Relaxed structures from a DFT study of Bi on Cl's site in free-standing monolayer BiOCl

They can include metastable forms and reference structures, such as a clean host or a free molecule. Learned potentials proposed many of the starting structures, and made any amorphous part.

A slab (Bi51Cl49O50), relaxed in r2SCAN+rVV10:
150
Lattice="19.2536 0 0 0 19.2536 0 0 0 21" pbc="T T F"
Cl 3.863 3.834 7.431
Cl 7.733 3.844 7.362
Cl 15.371 3.843 7.362
Cl 19.241 3.834 7.431
Cl 11.552 3.856 7.378
Cl 0.02 7.749 7.432
Cl 3.831 7.749 7.432
Cl 7.695 7.743 7.422
Cl 11.552 7.738 7.398
Cl 15.41 7.743 7.421
Cl 7.668 11.57 7.428
Cl 11.552 11.573 7.414
Cl 15.436 11.57 7.428
Cl 7.658 15.393 7.432
Cl 11.552 15.379 7.404
Cl 15.446 15.393 7.431
Cl 7.694 19.203 7.396
Cl 11.552 19.215 7.381
Cl 15.41 19.203 7.396
Cl 0.021 11.568 7.475
Cl 3.83 11.568 7.475
Cl 0.03 15.405 7.473
Cl 3.82 15.405 7.473
Cl 0.021 19.237 7.452
Cl 3.83 19.237 7.452
Bi 1.925 1.918 8.819
Bi 9.639 1.93 8.76
Bi 13.465 1.931 8.76
Bi 5.824 1.967 8.769
Bi 17.28 1.968 8.768
Bi 5.741 5.754 8.83
Bi 9.622 5.796 8.774
Bi 13.482 5.797 8.774
Bi 17.364 5.755 8.83
Bi 5.774 9.619 8.828
Bi 9.623 9.633 8.801
Bi 13.482 9.633 8.801
Bi 17.332 9.619 8.828
Bi 5.781 13.458 8.827
Bi 9.626 13.47 8.809
Bi 13.48 13.471 8.809
Bi 17.325 13.458 8.827
Bi 5.781 17.339 8.82
Bi 9.632 17.314 8.782
Bi 13.473 17.314 8.782
Bi 17.324 17.339 8.819
Bi 1.925 5.768 8.871
Bi 1.926 9.601 8.854
Bi 1.926 13.484 8.863
Bi 1.925 17.338 8.866
O 3.897 1.919 10.049
O 7.744 1.907 10.038
O 11.552 1.92 10.032
O 15.36 1.907 10.038
O 19.207 1.919 10.049
O 5.876 3.837 10.009
O 17.227 3.837 10.008
O 9.64 3.857 10.013
O 13.464 3.857 10.013
O 11.552 5.793 10.039
O 11.552 17.303 10.047
O 9.644 19.235 10.029
O 13.46 19.235 10.028
O 5.817 0.006 10.061
O 17.288 0.006 10.061
O 1.925 3.811 10.133
O 0.002 5.823 10.067
O 3.849 5.823 10.067
O 7.722 5.807 10.057
O 15.382 5.807 10.058
O 1.926 7.689 10.135
O 5.78 7.707 10.105
O 9.636 7.718 10.054
O 13.468 7.718 10.054
O 17.324 7.707 10.105
O 3.856 9.604 10.125
O 7.704 9.636 10.079
O 11.552 9.648 10.062
O 15.401 9.636 10.08
O 19.249 9.604 10.125
O 1.925 11.548 10.126
O 5.765 11.55 10.1
O 9.619 11.562 10.078
O 13.486 11.562 10.078
O 17.34 11.55 10.1
O 3.853 13.488 10.132
O 7.692 13.481 10.084
O 11.552 13.475 10.063
O 15.413 13.481 10.084
O 19.251 13.488 10.132
O 1.925 15.425 10.149
O 5.757 15.403 10.107
O 9.624 15.392 10.071
O 13.48 15.392 10.071
O 17.347 15.403 10.107
O 0.015 17.345 10.142
O 3.835 17.345 10.143
O 7.708 17.31 10.062
O 15.396 17.311 10.062
O 1.925 0.04 10.154
Bi 3.931 0.047 11.328
Bi 7.744 0.006 11.312
Bi 11.552 0 11.305
Bi 15.361 0.006 11.312
Bi 19.173 0.046 11.328
Bi 7.712 3.862 11.296
Bi 11.552 3.859 11.291
Bi 15.392 3.863 11.296
Bi 3.889 7.664 11.345
Bi 7.721 7.692 11.346
Bi 11.552 7.703 11.321
Bi 15.384 7.692 11.346
Bi 19.216 7.664 11.345
Bi 7.703 11.544 11.349
Bi 11.553 11.549 11.338
Bi 15.402 11.544 11.349
Bi 7.727 15.406 11.349
Bi 11.553 15.401 11.331
Bi 15.379 15.406 11.349
Bi 0.007 11.516 11.393
Bi 3.846 11.516 11.393
Bi 3.908 15.355 11.351
Bi 19.197 15.355 11.351
Bi 0.05 3.688 11.473
Bi 3.801 3.688 11.471
Cl 5.894 1.94 12.726
Cl 9.664 1.91 12.691
Cl 13.441 1.91 12.691
Cl 17.212 1.94 12.726
Cl 5.856 5.782 12.735
Cl 9.658 5.788 12.705
Cl 13.447 5.788 12.705
Cl 17.251 5.78 12.734
Cl 9.638 9.645 12.728
Cl 13.466 9.645 12.728
Cl 9.623 13.489 12.732
Cl 13.481 13.489 12.732
Cl 9.638 17.318 12.717
Cl 13.466 17.317 12.717
Cl 5.793 17.358 12.747
Cl 17.312 17.359 12.748
Cl 5.79 9.636 12.752
Cl 17.315 9.635 12.752
Cl 1.926 9.653 12.774
Cl 1.925 13.474 12.782
Cl 5.764 13.503 12.757
Cl 17.34 13.503 12.757
Cl 1.926 5.44 12.935
Cl 1.926 18.76 13.537
Bi 1.925 2.231 13.638

A slab (Bi51Cl49O50), relaxed in r2SCAN+rVV10:
150
Lattice="19.2536 0 0 0 19.2536 0 0 0 21" pbc="T T F"
Cl 7.725 0.024 7.322
Cl 11.552 0.007 7.333
Cl 15.38 0.024 7.322
Cl 11.553 3.889 7.337
Cl 11.552 15.382 7.345
Cl 3.868 0.023 7.391
Cl 19.236 0.023 7.391
Cl 0.031 3.855 7.395
Cl 3.82 3.855 7.395
Cl 7.695 3.888 7.351
Cl 15.41 3.888 7.351
Cl 0.025 7.693 7.399
Cl 3.826 7.693 7.399
Cl 7.672 7.712 7.37
Cl 11.553 7.725 7.354
Cl 15.433 7.712 7.37
Cl 7.677 11.545 7.37
Cl 11.553 11.537 7.358
Cl 15.428 11.545 7.371
Cl 0.018 11.562 7.405
Cl 3.833 11.562 7.405
Cl 0.011 15.365 7.373
Cl 3.84 15.365 7.373
Cl 7.698 15.375 7.366
Cl 15.407 15.375 7.366
Bi 5.814 1.91 8.735
Bi 9.636 1.934 8.716
Bi 13.469 1.934 8.716
Bi 17.291 1.91 8.735
Bi 9.633 5.795 8.737
Bi 13.472 5.795 8.738
Bi 9.626 13.476 8.744
Bi 13.479 13.476 8.744
Bi 9.623 17.321 8.723
Bi 13.482 17.321 8.723
Bi 1.925 1.927 8.778
Bi 1.925 5.776 8.775
Bi 5.789 5.786 8.759
Bi 17.316 5.786 8.759
Bi 1.926 9.64 8.794
Bi 5.767 9.639 8.777
Bi 9.624 9.636 8.753
Bi 13.48 9.636 8.753
Bi 17.338 9.638 8.778
Bi 1.926 13.511 8.787
Bi 5.785 13.482 8.758
Bi 17.32 13.482 8.758
Bi 1.926 17.338 8.818
Bi 5.745 17.355 8.77
Bi 17.36 17.355 8.77
O 5.877 0.022 9.96
O 9.637 0.005 9.969
O 13.468 0.005 9.969
O 17.227 0.022 9.96
O 3.881 1.944 10.034
O 11.552 1.939 9.989
O 19.224 1.944 10.034
O 7.734 1.961 9.995
O 15.37 1.961 9.995
O 5.788 3.864 10.031
O 9.642 3.875 9.99
O 13.463 3.875 9.99
O 17.317 3.864 10.031
O 7.706 5.792 10.011
O 11.552 5.806 10.001
O 15.399 5.792 10.012
O 5.762 7.701 10.039
O 9.621 7.716 10.02
O 13.484 7.716 10.02
O 17.343 7.701 10.039
O 7.69 9.629 10.026
O 11.552 9.63 10.009
O 15.414 9.629 10.027
O 9.622 11.547 10.02
O 13.483 11.547 10.02
O 5.767 11.559 10.038
O 17.337 11.559 10.038
O 7.709 13.473 10.019
O 11.552 13.463 10.008
O 15.396 13.473 10.02
O 5.788 15.398 10.044
O 9.639 15.395 9.997
O 13.466 15.395 9.997
O 17.317 15.398 10.044
O 3.853 17.274 10.01
O 7.722 17.307 10.007
O 11.552 17.324 9.988
O 15.382 17.307 10.007
O 19.251 17.275 10.01
O 1.926 0.018 10.095
O 1.926 3.821 10.067
O 0.001 5.764 10.052
O 3.85 5.764 10.052
O 1.926 7.695 10.054
O 0.006 9.631 10.06
O 3.845 9.631 10.06
O 1.926 11.57 10.056
O 3.862 13.507 10.058
O 19.243 13.507 10.058
O 1.925 15.423 10.085
Bi 11.552 0.003 11.243
Bi 3.896 3.883 11.274
Bi 7.736 3.856 11.27
Bi 11.552 3.858 11.264
Bi 15.369 3.855 11.27
Bi 19.21 3.883 11.275
Bi 3.856 7.719 11.313
Bi 7.709 7.711 11.288
Bi 11.552 7.711 11.281
Bi 15.396 7.711 11.288
Bi 19.249 7.719 11.313
Bi 0.003 11.575 11.323
Bi 3.848 11.575 11.322
Bi 7.704 11.564 11.291
Bi 11.552 11.558 11.281
Bi 15.401 11.564 11.291
Bi 3.907 15.416 11.274
Bi 7.726 15.416 11.29
Bi 11.552 15.408 11.265
Bi 15.379 15.416 11.289
Bi 19.198 15.416 11.274
Bi 7.714 19.248 11.25
Bi 15.39 19.248 11.251
Bi 0.008 0.161 11.395
Bi 3.841 0.162 11.395
Cl 9.657 1.948 12.647
Cl 13.447 1.948 12.647
Cl 5.864 1.914 12.671
Cl 17.241 1.914 12.671
Cl 1.925 5.707 12.733
Cl 5.768 5.755 12.689
Cl 9.635 5.791 12.668
Cl 13.47 5.791 12.668
Cl 17.337 5.755 12.689
Cl 1.926 9.625 12.705
Cl 5.768 9.621 12.691
Cl 9.622 9.624 12.675
Cl 13.483 9.624 12.675
Cl 17.337 9.621 12.691
Cl 1.926 13.461 12.711
Cl 5.792 13.478 12.691
Cl 9.639 13.466 12.672
Cl 13.466 13.466 12.672
Cl 17.313 13.478 12.691
Cl 5.863 17.327 12.685
Cl 9.656 17.323 12.654
Cl 13.449 17.323 12.654
Cl 17.243 17.328 12.685
Cl 1.925 17.819 13.141
Bi 1.926 1.219 13.678

A slab (Bi51Cl49O50, charge +1, net moment 1 μB), relaxed in r2SCAN+rVV10:
150
Lattice="19.2536 0 0 0 19.2536 0 0 0 21" pbc="T T F"
Cl 3.867 0.004 7.198
Cl 7.693 0.011 7.18
Cl 11.551 0.005 7.184
Cl 15.411 0.012 7.18
Cl 19.24 0.003 7.199
Cl 0.016 3.849 7.2
Cl 3.835 3.851 7.2
Cl 7.687 3.863 7.191
Cl 11.551 3.86 7.19
Cl 15.416 3.86 7.19
Cl 0.01 7.69 7.21
Cl 3.838 7.69 7.21
Cl 7.687 7.699 7.2
Cl 11.553 7.703 7.199
Cl 15.417 7.699 7.199
Cl 7.693 11.548 7.199
Cl 11.552 11.545 7.199
Cl 15.412 11.548 7.199
Cl 0.008 11.561 7.213
Cl 3.844 11.56 7.212
Cl 0.002 15.389 7.194
Cl 3.849 15.389 7.194
Cl 7.693 15.396 7.195
Cl 11.552 15.4 7.191
Cl 15.41 15.395 7.195
Bi 1.924 1.941 8.541
Bi 5.802 1.925 8.541
Bi 17.302 1.926 8.542
Bi 9.636 1.928 8.559
Bi 13.471 1.929 8.559
Bi 1.928 5.787 8.567
Bi 5.796 5.792 8.563
Bi 9.634 5.782 8.57
Bi 13.472 5.783 8.57
Bi 17.313 5.793 8.564
Bi 1.925 9.635 8.584
Bi 5.775 9.632 8.582
Bi 9.628 9.629 8.576
Bi 13.476 9.628 8.576
Bi 17.329 9.632 8.582
Bi 1.926 13.487 8.581
Bi 5.789 13.466 8.564
Bi 9.629 13.474 8.57
Bi 13.475 13.474 8.569
Bi 17.316 13.467 8.564
Bi 1.925 17.315 8.569
Bi 5.777 17.326 8.556
Bi 9.631 17.325 8.559
Bi 13.475 17.324 8.559
Bi 17.329 17.326 8.556
O 5.805 0.011 9.805
O 9.628 0.002 9.822
O 13.476 0.002 9.822
O 17.299 0.01 9.803
O 0.007 1.93 9.834
O 3.845 1.93 9.834
O 7.705 1.939 9.826
O 11.552 1.928 9.829
O 15.4 1.939 9.825
O 1.926 3.83 9.844
O 5.769 3.856 9.84
O 9.631 3.856 9.834
O 13.474 3.855 9.833
O 17.336 3.855 9.841
O 0 5.768 9.85
O 3.851 5.768 9.849
O 7.701 5.777 9.838
O 11.553 5.782 9.839
O 15.404 5.776 9.838
O 1.926 7.697 9.849
O 5.77 7.7 9.847
O 9.624 7.702 9.845
O 13.481 7.703 9.844
O 17.335 7.7 9.845
O 7.698 9.625 9.846
O 11.552 9.625 9.842
O 15.407 9.626 9.845
O 9.625 11.55 9.843
O 13.478 11.55 9.843
O 5.775 11.553 9.846
O 17.331 11.554 9.846
O 7.705 13.477 9.839
O 11.552 13.474 9.839
O 15.399 13.477 9.839
O 5.775 15.397 9.842
O 9.631 15.404 9.832
O 13.473 15.403 9.832
O 17.329 15.397 9.843
O 0.005 17.307 9.83
O 3.847 17.31 9.833
O 7.703 17.322 9.828
O 11.552 17.329 9.827
O 15.401 17.321 9.828
O 1.926 19.248 9.84
O 0.004 9.629 9.854
O 3.847 9.628 9.854
O 1.926 11.561 9.852
O 3.859 13.489 9.851
O 19.247 13.49 9.852
O 1.927 15.419 9.865
Bi 3.873 0.043 11.056
Bi 11.553 0 11.092
Bi 19.233 0.046 11.057
Bi 7.721 3.848 11.101
Bi 3.888 3.891 11.066
Bi 11.554 3.853 11.105
Bi 15.387 3.851 11.101
Bi 19.22 3.893 11.068
Bi 0.002 7.717 11.118
Bi 3.853 7.716 11.118
Bi 7.707 7.704 11.109
Bi 11.552 7.704 11.112
Bi 15.399 7.705 11.109
Bi 0.002 11.556 11.123
Bi 3.849 11.556 11.123
Bi 7.704 11.556 11.11
Bi 11.552 11.553 11.11
Bi 15.4 11.556 11.11
Bi 3.898 15.382 11.081
Bi 7.719 15.408 11.105
Bi 11.553 15.403 11.101
Bi 15.387 15.407 11.105
Bi 19.209 15.383 11.081
Bi 7.71 19.25 11.091
Bi 15.394 19.249 11.09
Cl 5.769 1.906 12.492
Cl 9.624 1.931 12.474
Cl 13.477 1.929 12.474
Cl 17.336 1.903 12.492
Cl 1.922 5.746 12.509
Cl 5.747 5.749 12.487
Cl 17.353 5.748 12.486
Cl 9.622 5.771 12.484
Cl 13.483 5.769 12.483
Cl 1.925 9.627 12.496
Cl 5.765 9.622 12.491
Cl 9.622 9.622 12.486
Cl 13.483 9.622 12.486
Cl 17.34 9.622 12.49
Cl 1.926 13.473 12.495
Cl 5.773 13.488 12.489
Cl 9.627 13.482 12.483
Cl 13.477 13.482 12.483
Cl 17.33 13.488 12.488
Cl 5.786 17.348 12.479
Cl 9.625 17.333 12.474
Cl 13.478 17.334 12.474
Cl 17.317 17.347 12.478
Cl 1.924 17.504 12.889
Bi 1.915 0.709 13.82

A slab (Bi51Cl49O50, charge +1, net moment 1 μB), relaxed in HSE06:
150
Lattice="19.2772 0 0 0 19.2772 0 0 0 21" pbc="T T F"
Cl 3.87 0.001 7.187
Cl 7.696 0.013 7.161
Cl 11.565 0.005 7.161
Cl 15.436 0.013 7.161
Cl 19.264 0 7.187
Cl 0.02 3.847 7.182
Cl 3.834 3.849 7.182
Cl 7.693 3.861 7.167
Cl 11.566 3.863 7.166
Cl 15.438 3.858 7.168
Cl 0.01 7.697 7.182
Cl 3.843 7.697 7.182
Cl 7.695 7.704 7.17
Cl 11.567 7.711 7.17
Cl 15.437 7.704 7.17
Cl 0.007 11.575 7.186
Cl 3.848 11.575 7.185
Cl 7.701 11.564 7.169
Cl 11.566 11.558 7.17
Cl 15.432 11.565 7.169
Cl 0.006 15.41 7.177
Cl 3.85 15.41 7.177
Cl 7.7 15.414 7.172
Cl 11.566 15.419 7.165
Cl 15.431 15.414 7.172
Bi 1.928 1.947 8.548
Bi 5.807 1.924 8.536
Bi 9.646 1.927 8.547
Bi 13.489 1.928 8.547
Bi 17.325 1.924 8.536
Bi 5.806 5.801 8.545
Bi 17.33 5.802 8.545
Bi 5.801 13.479 8.546
Bi 17.332 13.48 8.546
Bi 9.642 17.346 8.546
Bi 13.492 17.346 8.546
Bi 1.93 5.788 8.552
Bi 9.647 5.787 8.553
Bi 13.488 5.788 8.553
Bi 1.928 9.645 8.565
Bi 5.783 9.643 8.563
Bi 9.642 9.64 8.557
Bi 13.491 9.64 8.557
Bi 17.35 9.643 8.563
Bi 1.928 13.506 8.566
Bi 9.642 13.491 8.552
Bi 13.491 13.491 8.552
Bi 1.927 17.334 8.572
Bi 5.777 17.349 8.55
Bi 17.357 17.351 8.551
O 5.81 0.009 9.794
O 9.64 0.001 9.802
O 13.493 0.001 9.802
O 17.322 0.009 9.794
O 0.008 1.929 9.83
O 3.848 1.929 9.83
O 7.715 1.94 9.806
O 11.566 1.93 9.807
O 15.418 1.94 9.806
O 1.928 3.838 9.83
O 5.777 3.862 9.82
O 9.642 3.86 9.811
O 13.491 3.86 9.811
O 17.356 3.861 9.82
O 3.858 5.776 9.825
O 7.711 5.783 9.812
O 11.567 5.789 9.813
O 15.422 5.783 9.813
O 19.274 5.776 9.825
O 1.927 7.706 9.824
O 5.778 7.71 9.819
O 9.636 7.712 9.818
O 13.497 7.712 9.818
O 17.354 7.71 9.819
O 0.004 9.639 9.827
O 3.852 9.639 9.827
O 7.708 9.636 9.818
O 11.566 9.636 9.814
O 15.425 9.636 9.818
O 1.928 11.573 9.827
O 5.783 11.566 9.819
O 9.638 11.562 9.815
O 13.494 11.562 9.815
O 17.35 11.566 9.819
O 3.865 13.504 9.828
O 7.716 13.491 9.813
O 11.566 13.489 9.814
O 15.417 13.491 9.813
O 19.268 13.504 9.828
O 1.928 15.432 9.848
O 5.783 15.412 9.823
O 9.643 15.421 9.808
O 13.489 15.421 9.808
O 17.349 15.412 9.823
O 0.003 17.326 9.822
O 3.853 17.328 9.823
O 7.714 17.342 9.81
O 11.566 17.349 9.804
O 15.418 17.342 9.81
O 1.928 19.27 9.845
Bi 3.877 0.047 11.046
Bi 19.258 0.05 11.049
Bi 3.903 3.909 11.04
Bi 19.232 3.91 11.041
Bi 11.568 -0.001 11.062
Bi 7.734 3.854 11.07
Bi 11.568 3.855 11.075
Bi 15.401 3.855 11.07
Bi 0.001 7.729 11.083
Bi 3.857 7.729 11.083
Bi 7.718 7.716 11.074
Bi 11.566 7.713 11.077
Bi 15.416 7.716 11.074
Bi 0.002 11.568 11.089
Bi 3.853 11.568 11.089
Bi 7.715 11.568 11.074
Bi 11.567 11.567 11.075
Bi 15.418 11.569 11.075
Bi 3.91 15.388 11.052
Bi 7.731 15.427 11.077
Bi 11.567 15.42 11.069
Bi 15.404 15.427 11.077
Bi 19.224 15.389 11.052
Bi 7.719 19.269 11.066
Bi 15.415 19.27 11.066
Cl 5.775 1.909 12.479
Cl 9.639 1.935 12.455
Cl 13.491 1.934 12.455
Cl 17.357 1.906 12.479
Cl 1.926 5.755 12.493
Cl 5.756 5.757 12.468
Cl 9.634 5.778 12.461
Cl 13.498 5.777 12.461
Cl 17.374 5.756 12.468
Cl 1.927 9.634 12.472
Cl 5.772 9.631 12.467
Cl 9.634 9.632 12.461
Cl 13.499 9.632 12.462
Cl 17.361 9.632 12.467
Cl 1.928 13.475 12.477
Cl 5.779 13.5 12.467
Cl 9.64 13.494 12.46
Cl 13.492 13.494 12.46
Cl 17.352 13.5 12.467
Cl 9.638 17.349 12.455
Cl 13.492 17.349 12.455
Cl 5.81 17.358 12.465
Cl 17.321 17.358 12.465
Cl 1.927 17.557 12.931
Bi 1.926 0.723 13.839

A slab (Bi51Cl49O50, charge -1, net moment 1 μB), relaxed in r2SCAN+rVV10:
150
Lattice="19.2536 0 0 0 19.2536 0 0 0 21" pbc="T T F"
Cl 7.74 0.025 7.427
Cl 15.366 3.827 7.428
Cl 0.024 7.738 7.428
Cl 11.545 7.703 7.443
Cl 15.382 7.722 7.449
Cl 7.702 11.545 7.443
Cl 11.552 11.552 7.437
Cl 15.401 11.558 7.442
Cl 3.828 15.366 7.427
Cl 7.722 15.382 7.449
Cl 11.558 15.4 7.442
Cl 0.021 0.021 7.499
Cl 3.843 0.009 7.492
Cl 11.554 -0.001 7.453
Cl 0.01 3.839 7.492
Cl 3.828 3.827 7.5
Cl 7.705 3.862 7.465
Cl 11.55 3.854 7.454
Cl 3.86 7.705 7.465
Cl 7.693 7.694 7.455
Cl 3.854 11.549 7.454
Cl -0.001 11.553 7.454
Cl 15.409 15.409 7.454
Cl 19.243 15.397 7.463
Cl 15.397 19.244 7.463
Bi 9.632 5.775 8.849
Bi 5.776 9.632 8.849
Bi 9.629 9.629 8.846
Bi 13.48 9.626 8.841
Bi 9.626 13.48 8.84
Bi 13.476 13.476 8.845
Bi 17.328 13.474 8.848
Bi 13.474 17.329 8.848
Bi 1.926 1.928 8.902
Bi 5.786 1.883 8.892
Bi 9.623 1.921 8.854
Bi 13.481 1.929 8.854
Bi 17.318 1.969 8.891
Bi 17.356 5.749 8.897
Bi 1.884 5.788 8.893
Bi 5.769 5.769 8.865
Bi 13.488 5.782 8.85
Bi 1.921 9.625 8.855
Bi 17.322 9.617 8.851
Bi 1.928 13.482 8.854
Bi 5.782 13.488 8.85
Bi 1.968 17.319 8.892
Bi 9.616 17.323 8.85
Bi 17.338 17.338 8.864
Bi 5.748 17.355 8.896
O 5.87 -0.001 10.083
O 7.72 1.948 10.135
O 11.552 1.926 10.121
O 15.384 1.903 10.135
O 5.787 3.854 10.143
O 9.637 3.863 10.121
O 13.484 3.854 10.109
O 17.234 3.852 10.084
O 3.853 5.788 10.143
O 7.704 5.778 10.12
O 11.558 5.782 10.112
O 15.385 5.803 10.133
O -0.001 5.87 10.084
O 1.947 7.72 10.136
O 5.778 7.704 10.121
O 9.626 7.703 10.112
O 13.467 7.714 10.109
O 17.302 7.72 10.133
O 3.863 9.637 10.122
O 7.703 9.626 10.112
O 11.548 9.63 10.106
O 15.391 9.637 10.109
O 19.251 9.621 10.109
O 9.63 11.548 10.106
O 17.322 11.547 10.112
O 1.926 11.553 10.121
O 5.782 11.558 10.112
O 13.474 11.556 10.106
O 3.854 13.484 10.109
O 7.714 13.467 10.109
O 11.556 13.474 10.106
O 15.401 13.479 10.111
O 19.241 13.467 10.121
O 1.903 15.384 10.135
O 5.803 15.385 10.133
O 9.637 15.391 10.108
O 13.478 15.401 10.111
O 17.326 15.4 10.119
O 3.852 17.233 10.082
O 7.72 17.302 10.132
O 11.547 17.322 10.112
O 15.4 17.326 10.119
O 19.251 17.316 10.141
O 13.467 19.242 10.12
O 9.621 19.251 10.108
O 17.316 19.251 10.141
O 3.856 1.934 10.181
O 19.247 1.917 10.18
O 1.933 3.856 10.181
O 1.917 19.247 10.18
Bi 11.537 -0.001 11.381
Bi 3.883 3.883 11.398
Bi 7.73 3.858 11.386
Bi 11.568 3.851 11.381
Bi 15.428 3.871 11.377
Bi 3.859 7.731 11.386
Bi 7.708 7.708 11.377
Bi 11.557 7.704 11.375
Bi 15.396 7.708 11.394
Bi 19.234 7.677 11.377
Bi -0.002 11.538 11.381
Bi 15.401 11.549 11.374
Bi 3.851 11.569 11.381
Bi 7.704 11.556 11.375
Bi 11.553 11.553 11.371
Bi 3.87 15.429 11.376
Bi 7.708 15.396 11.393
Bi 11.549 15.402 11.374
Bi 15.398 15.399 11.376
Bi 19.246 15.377 11.385
Bi 7.675 19.233 11.377
Bi 15.377 19.247 11.385
Bi 19.226 19.227 11.398
Bi 3.678 0.173 11.625
Bi 0.172 3.681 11.626
Cl 5.796 1.905 12.816
Cl 9.652 1.945 12.785
Cl 13.452 1.907 12.785
Cl 17.305 1.941 12.815
Cl 1.905 5.794 12.817
Cl 5.782 5.783 12.808
Cl 9.633 5.786 12.784
Cl 13.45 5.8 12.787
Cl 17.271 5.833 12.797
Cl 5.785 9.633 12.784
Cl 9.625 9.626 12.779
Cl 13.458 9.645 12.783
Cl 1.944 9.651 12.786
Cl 17.305 9.654 12.787
Cl 1.907 13.452 12.785
Cl 5.799 13.45 12.787
Cl 9.645 13.458 12.783
Cl 13.478 13.478 12.778
Cl 17.319 13.469 12.783
Cl 1.942 17.305 12.815
Cl 5.834 17.273 12.796
Cl 9.655 17.305 12.787
Cl 13.469 17.318 12.783
Cl 17.319 17.318 12.805
Bi 1.927 1.926 13.573

A slab (Bi51Cl49O50, charge -1, net moment 1 μB), relaxed in r2SCAN+rVV10:
150
Lattice="19.2536 0 0 0 19.2536 0 0 0 21" pbc="T T F"
Cl 3.854 0.035 7.528
Cl 7.736 0.029 7.454
Cl 11.552 0.005 7.471
Cl 15.369 0.027 7.454
Cl 19.251 0.034 7.528
Cl 0.031 3.848 7.529
Cl 3.819 3.849 7.529
Cl 7.708 3.875 7.484
Cl 11.552 3.873 7.471
Cl 15.396 3.873 7.483
Cl 0.013 7.694 7.502
Cl 3.836 7.694 7.502
Cl 7.688 7.702 7.484
Cl 11.552 7.71 7.47
Cl 15.415 7.703 7.484
Cl 0.003 11.544 7.498
Cl 3.849 11.544 7.498
Cl 7.695 11.54 7.48
Cl 11.552 11.537 7.469
Cl 15.409 11.54 7.479
Cl 0.011 15.362 7.477
Cl 3.84 15.362 7.477
Cl 7.714 15.379 7.484
Cl 11.552 15.39 7.469
Cl 15.39 15.379 7.484
Bi 1.925 1.934 8.939
Bi 5.796 1.892 8.911
Bi 9.628 1.924 8.869
Bi 13.476 1.925 8.869
Bi 17.308 1.892 8.911
Bi 1.927 5.777 8.915
Bi 5.78 5.77 8.901
Bi 9.63 5.784 8.874
Bi 13.476 5.785 8.874
Bi 17.326 5.771 8.901
Bi 1.925 9.638 8.902
Bi 5.772 9.634 8.892
Bi 9.625 9.631 8.878
Bi 13.48 9.631 8.878
Bi 17.332 9.634 8.892
Bi 1.925 13.502 8.898
Bi 5.776 13.491 8.888
Bi 9.624 13.476 8.873
Bi 13.48 13.476 8.873
Bi 17.328 13.491 8.888
Bi 9.618 17.32 8.871
Bi 13.486 17.321 8.871
Bi 5.733 17.359 8.928
Bi 17.372 17.36 8.927
Bi 1.925 17.333 8.963
O 5.876 0.011 10.112
O 9.631 -0.002 10.123
O 13.474 -0.002 10.123
O 17.229 0.011 10.112
O 11.552 1.931 10.139
O 9.639 3.869 10.136
O 13.466 3.869 10.135
O 7.709 5.788 10.149
O 11.552 5.795 10.138
O 15.395 5.788 10.149
O 9.624 7.71 10.146
O 13.48 7.71 10.146
O 7.698 9.625 10.146
O 11.552 9.625 10.134
O 15.406 9.626 10.146
O 9.627 11.544 10.141
O 13.477 11.544 10.141
O 7.712 13.468 10.145
O 11.552 13.463 10.137
O 15.393 13.468 10.145
O 9.638 15.391 10.133
O 13.467 15.391 10.133
O 0 17.255 10.137
O 3.851 17.255 10.137
O 11.552 17.322 10.132
O 1.925 0.022 10.24
O 3.875 1.945 10.206
O 19.229 1.945 10.206
O 7.732 1.951 10.152
O 15.372 1.951 10.152
O 1.926 3.843 10.215
O 5.799 3.862 10.172
O 17.305 3.861 10.172
O 0 5.786 10.17
O 3.851 5.786 10.17
O 1.925 7.71 10.172
O 5.775 7.703 10.16
O 17.33 7.703 10.16
O -0.001 9.631 10.163
O 3.851 9.631 10.163
O 1.925 11.558 10.165
O 5.778 11.553 10.152
O 17.327 11.553 10.152
O 3.861 13.486 10.159
O 19.243 13.486 10.159
O 1.926 15.388 10.186
O 5.797 15.391 10.169
O 17.308 15.391 10.169
O 7.721 17.304 10.155
O 15.383 17.303 10.155
Bi 3.88 3.872 11.449
Bi 7.729 3.855 11.41
Bi 11.552 3.852 11.406
Bi 15.375 3.856 11.41
Bi 19.224 3.873 11.449
Bi 3.856 7.72 11.427
Bi 7.708 7.71 11.413
Bi 11.553 7.706 11.407
Bi 15.398 7.71 11.413
Bi 19.251 7.72 11.427
Bi 0.001 11.577 11.426
Bi 3.85 11.576 11.426
Bi 7.702 11.559 11.411
Bi 11.552 11.554 11.404
Bi 15.403 11.559 11.411
Bi 3.875 15.434 11.415
Bi 7.713 15.404 11.42
Bi 11.553 15.402 11.399
Bi 15.392 15.405 11.42
Bi 19.23 15.435 11.415
Bi 7.696 19.237 11.398
Bi 15.408 19.238 11.397
Bi 11.552 19.251 11.392
Bi 0.11 0.184 11.636
Bi 3.741 0.182 11.635
Cl 5.855 1.922 12.831
Cl 9.661 1.944 12.806
Cl 13.444 1.944 12.806
Cl 17.249 1.923 12.831
Cl 1.924 5.786 12.849
Cl 5.781 5.783 12.838
Cl 9.639 5.793 12.816
Cl 13.465 5.794 12.816
Cl 17.321 5.783 12.838
Cl 1.925 9.631 12.828
Cl 5.78 9.625 12.822
Cl 9.628 9.623 12.813
Cl 13.476 9.623 12.813
Cl 17.324 9.625 12.822
Cl 1.925 13.44 12.83
Cl 5.804 13.449 12.824
Cl 17.301 13.448 12.824
Cl 9.643 13.455 12.813
Cl 13.461 13.455 12.813
Cl 5.85 17.29 12.835
Cl 9.658 17.311 12.807
Cl 13.446 17.311 12.807
Cl 17.255 17.288 12.834
Cl 1.925 17.365 12.869
Bi 1.927 1.904 13.546
